Relaxed point defects in ScHf13As14 (P63)

Each is one defect in a periodic cell, named by the atoms that it adds and removes. Nearby atoms may have rearranged, and its site needn't be the most stable one. Unless it was free, the lattice is the bulk crystal's, which may come from another functional.

One interstitial O atom (As28Hf26OSc2), relaxed in r2SCAN with the lattice free:
57
Lattice="5.0258 8.7049 0 5.0258 -8.7049 0 0 0 -12.8036" pbc="T T T"
As 0 0.001 -12.245
Hf 5.817 -6.478 -11.253
Sc 5.026 -2.901 -11.292
Hf 1.533 -1.797 -11.253
Hf 7.729 -0.427 -11.253
Hf 4.308 0.843 -11.302
Hf 7.169 3.311 -11.302
Hf 3.601 4.554 -11.302
As 6.487 -4.518 -9.561
As 2.895 -3.358 -9.561
As 5.696 -0.827 -9.561
As 2.187 0.416 -9.608
As 8.599 1.687 -9.608
As 5.026 2.903 -9.592
As 4.292 6.605 -9.608
Hf 5.759 -6.653 -7.94
Hf 5.026 -2.901 -7.881
Hf 1.41 -1.66 -7.94
Hf 7.909 -0.39 -7.94
Hf 4.299 0.837 -7.894
Hf 7.178 3.306 -7.894
Hf 3.601 4.565 -7.894
As 4.343 -5.005 -6.438
As 7.191 -2.44 -6.438
As 3.545 -1.256 -6.438
As 0 0.001 -6.422
As 6.445 1.24 -6.385
As 2.877 2.505 -6.385
As 5.757 4.963 -6.385
Hf 6.478 -4.479 -4.923
Hf 2.934 -3.369 -4.923
Hf 5.667 -0.854 -4.923
Hf 2.144 0.407 -4.913
Hf 8.629 1.654 -4.913
Sc 5.026 2.903 -4.853
Hf 4.306 6.647 -4.913
As 5.789 -6.502 -3.327
As 1.525 -1.761 -3.327
As 7.764 -0.439 -3.327
As 5.026 -2.901 -3.195
As 4.245 0.81 -3.171
As 7.229 3.273 -3.171
As 3.604 4.625 -3.171
O 0 0.001 -1.952
Hf 6.461 -4.58 -1.52
Hf 2.854 -3.304 -1.52
Hf 5.763 -0.818 -1.52
Hf 1.975 0.379 -1.526
Hf 8.737 1.522 -1.526
Hf 5.026 2.903 -1.526
Hf 4.366 6.806 -1.526
As 4.291 -4.985 -0.03
As 7.199 -2.496 -0.03
As 3.589 -1.222 -0.03
As 6.483 1.269 -0.045
As 2.883 2.458 -0.045
As 5.713 4.981 -0.045
